Relaxed structures: Fm-3m CaO(100) on Cmc21 Bi2SiO5(100)

5 cells of CaO(100) on 2 of Bi2SiO5(100), with [031] along [01-1]; the film is strained by +2.0% and −0.9% in the plane and +0.0% along its normal. The learned potential PET-MAD placed the film on the substrate, for up to three pairs of terminations. DFT then relaxed up to 6 Å on each side of the interface, with the rest of the substrate held and the rest of the film rigid, and the same atoms of each slab alone.

The interface (24 Bi, 40 Ca, 100 O and 12 Si atoms), relaxed in r2SCAN+rVV10:
176
Lattice="5.3101 5.467 0 -5.3101 5.467 0 0 0 56" pbc="T T F"
O -3.634 4.925 7.337
O 1.677 4.925 7.337
O -0.978 6.012 7.337
O 4.332 6.012 7.337
Bi -0.081 4.471 8.324
Bi -2.734 6.464 8.325
Bi 2.576 6.464 8.325
Bi -0.081 9.938 8.324
O 0.497 0.622 9.761
O -2.156 4.852 9.764
O 3.154 4.851 9.764
O 0.497 6.089 9.761
O -1.17 2.574 10.667
O 1.484 2.9 10.667
O -1.17 8.041 10.667
O 1.484 8.367 10.667
Si 0.269 1.761 10.879
Si -2.386 3.71 10.879
Si 2.924 3.71 10.879
Si 0.269 7.228 10.879
O 0.339 1.185 12.385
O -2.316 4.289 12.383
O 2.995 4.289 12.383
O 0.339 6.652 12.385
Bi 0.021 4.256 13.398
Bi -2.634 6.678 13.398
Bi 2.676 6.678 13.398
Bi 0.021 9.723 13.398
O 1.451 2.681 14.693
O -1.204 2.786 14.693
O -3.86 5.415 14.681
O 1.451 5.415 14.681
O -1.204 5.519 14.681
O 4.106 5.519 14.681
O 1.451 8.148 14.693
O -1.204 8.253 14.693
Bi 0.021 1.523 15.976
Bi -2.634 3.944 15.976
Bi 2.676 3.944 15.976
Bi 0.021 6.99 15.976
O 0.392 3.684 17.081
O -2.263 7.25 17.081
O 3.047 7.25 17.081
O 0.392 9.151 17.081
Si 0.284 4.488 18.47
O -1.133 5.337 18.47
O 4.177 5.337 18.47
O -3.788 5.597 18.47
O 1.522 5.597 18.47
Si -2.372 6.446 18.47
Si 2.939 6.446 18.47
Si 0.284 9.955 18.47
O 0.392 3.684 19.86
O -2.263 7.25 19.86
O 3.047 7.25 19.86
O 0.392 9.151 19.86
Bi 0.021 1.523 20.965
Bi -2.634 3.944 20.965
Bi 2.676 3.944 20.965
Bi 0.021 6.99 20.965
O 1.451 2.681 22.248
O -1.204 2.786 22.248
O 1.451 8.148 22.248
O -1.204 8.253 22.248
O -3.86 5.415 22.26
O 1.451 5.415 22.26
O -1.204 5.519 22.26
O 4.106 5.519 22.26
Bi 0.021 4.256 23.543
Bi -2.634 6.678 23.543
Bi 2.676 6.678 23.543
Bi 0.021 9.723 23.543
O 0.305 1.06 24.506
O 0.365 6.596 24.528
O -2.308 4.4 24.575
O 3.013 4.441 24.733
Si 0.236 1.699 25.983
Si -2.376 3.718 26.036
Si 0.296 7.258 25.993
O -1.129 2.628 26.143
O 1.531 2.704 26.123
Si 2.91 3.607 26.109
O -1.115 8.057 26.187
O 1.522 8.357 26.191
O 0.208 0.628 27.183
O -2.161 4.771 27.245
O 0.497 6.207 27.185
O 2.805 4.429 27.499
Bi 0.131 4.681 28.544
Bi 3.723 5.968 28.59
Bi -3.266 5.48 29.006
Bi 0.498 7.881 29.504
O -2.929 3.475 29.577
O 1.595 5.795 29.643
O -1.212 5.948 29.605
O -0.343 10.114 29.609
O 0.594 7.775 31.676
Ca -2.411 3.345 31.85
Ca 1.765 5.415 31.896
O -3.559 5.559 31.901
Ca -1.484 6.555 31.911
Ca -0.446 10.013 31.907
Ca 0.695 2.25 31.998
O 2.799 3.295 32.021
O -0.33 4.355 32.04
O 3.856 6.652 31.995
O 0.688 2.219 34.319
O -2.539 3.332 34.287
Ca 2.817 3.325 34.313
Ca -0.375 4.426 34.319
Ca -3.567 5.505 34.299
O 1.731 5.552 34.303
O -1.421 6.607 34.292
Ca 3.848 6.626 34.312
Ca 0.679 7.714 34.303
O -0.368 9.884 34.302
Ca 0.68 2.238 36.687
Ca -2.506 3.332 36.687
O 2.804 3.332 36.687
O -0.382 4.425 36.687
O -3.568 5.518 36.687
Ca 1.742 5.518 36.687
Ca -1.444 6.612 36.687
O 3.866 6.612 36.687
O 0.68 7.705 36.687
Ca -0.382 9.892 36.687
O 0.68 2.238 39.083
O -2.506 3.332 39.083
Ca 2.804 3.332 39.083
Ca -0.382 4.425 39.083
Ca -3.568 5.518 39.083
O 1.742 5.518 39.083
O -1.444 6.612 39.083
Ca 3.866 6.612 39.083
Ca 0.68 7.705 39.083
O -0.382 9.892 39.083
Ca 0.68 2.238 41.478
Ca -2.506 3.332 41.478
O 2.804 3.332 41.478
O -0.382 4.425 41.478
O -3.568 5.518 41.478
Ca 1.742 5.518 41.478
Ca -1.444 6.612 41.478
O 3.866 6.612 41.478
O 0.68 7.705 41.478
Ca -0.382 9.892 41.478
O 0.68 2.238 43.874
O -2.506 3.332 43.874
Ca 2.804 3.332 43.874
Ca -0.382 4.425 43.874
Ca -3.568 5.518 43.874
O 1.742 5.518 43.874
O -1.444 6.612 43.874
Ca 3.866 6.612 43.874
Ca 0.68 7.705 43.874
O -0.382 9.892 43.874
Ca 0.68 2.239 46.26
Ca -2.506 3.332 46.26
O 2.803 3.332 46.251
O -0.383 4.425 46.251
O -3.569 5.519 46.251
Ca 1.742 5.519 46.26
Ca -1.444 6.613 46.26
O 3.865 6.612 46.251
O 0.679 7.706 46.251
Ca -0.382 9.893 46.26
O 0.679 2.236 48.588
O -2.507 3.33 48.588
Ca 2.804 3.331 48.618
Ca -0.383 4.425 48.618
Ca -3.569 5.518 48.618
O 1.741 5.517 48.588
O -1.445 6.61 48.588
Ca 3.865 6.612 48.618
Ca 0.679 7.705 48.618
O -0.383 9.89 48.588

The strained slab of Fm-3m CaO(100) alone (40 Ca and 40 O atoms), relaxed in r2SCAN+rVV10:
80
Lattice="5.3101 5.467 0 -5.3101 5.467 0 0 0 30.24" pbc="T T F"
Ca 0.678 2.23 6.793
Ca -2.508 3.323 6.793
O 2.802 3.323 6.813
O -0.384 4.416 6.813
O -3.57 5.51 6.813
Ca 1.74 5.51 6.793
Ca -1.446 6.604 6.793
O 3.864 6.603 6.813
O 0.678 7.697 6.813
Ca -0.384 9.884 6.793
O 0.678 2.23 9.135
O -2.508 3.323 9.135
Ca 2.803 3.323 9.145
Ca -0.384 4.417 9.145
Ca -3.57 5.51 9.145
O 1.74 5.51 9.135
O -1.446 6.604 9.135
Ca 3.864 6.604 9.145
Ca 0.678 7.697 9.145
O -0.384 9.884 9.135
Ca 0.679 2.23 11.526
Ca -2.507 3.324 11.526
O 2.803 3.324 11.526
O -0.383 4.417 11.526
O -3.569 5.51 11.526
Ca 1.741 5.51 11.526
Ca -1.445 6.604 11.526
O 3.865 6.604 11.526
O 0.679 7.697 11.526
Ca -0.383 9.884 11.526
O 0.679 2.23 13.922
O -2.507 3.324 13.922
Ca 2.803 3.324 13.922
Ca -0.383 4.417 13.922
Ca -3.569 5.51 13.922
O 1.741 5.51 13.922
O -1.445 6.604 13.922
Ca 3.865 6.604 13.922
Ca 0.679 7.697 13.922
O -0.383 9.884 13.922
Ca 0.679 2.23 16.318
Ca -2.507 3.324 16.318
O 2.803 3.324 16.318
O -0.383 4.417 16.318
O -3.569 5.51 16.318
Ca 1.741 5.51 16.318
Ca -1.445 6.604 16.318
O 3.865 6.604 16.318
O 0.679 7.697 16.318
Ca -0.383 9.884 16.318
O 0.679 2.23 18.714
O -2.507 3.324 18.714
Ca 2.803 3.324 18.714
Ca -0.383 4.417 18.714
Ca -3.569 5.51 18.714
O 1.741 5.51 18.714
O -1.445 6.604 18.714
Ca 3.865 6.604 18.714
Ca 0.679 7.697 18.714
O -0.383 9.884 18.714
Ca 0.679 2.231 21.1
Ca -2.507 3.324 21.1
O 2.801 3.324 21.09
O -0.385 4.417 21.09
O -3.571 5.511 21.09
Ca 1.741 5.511 21.1
Ca -1.445 6.605 21.1
O 3.863 6.604 21.09
O 0.677 7.698 21.09
Ca -0.383 9.885 21.1
O 0.678 2.228 23.428
O -2.508 3.322 23.428
O 1.74 5.508 23.428
O -1.446 6.602 23.428
O -0.384 9.882 23.428
Ca 2.802 3.323 23.458
Ca -0.384 4.417 23.458
Ca -3.57 5.51 23.458
Ca 3.864 6.604 23.458
Ca 0.678 7.697 23.458
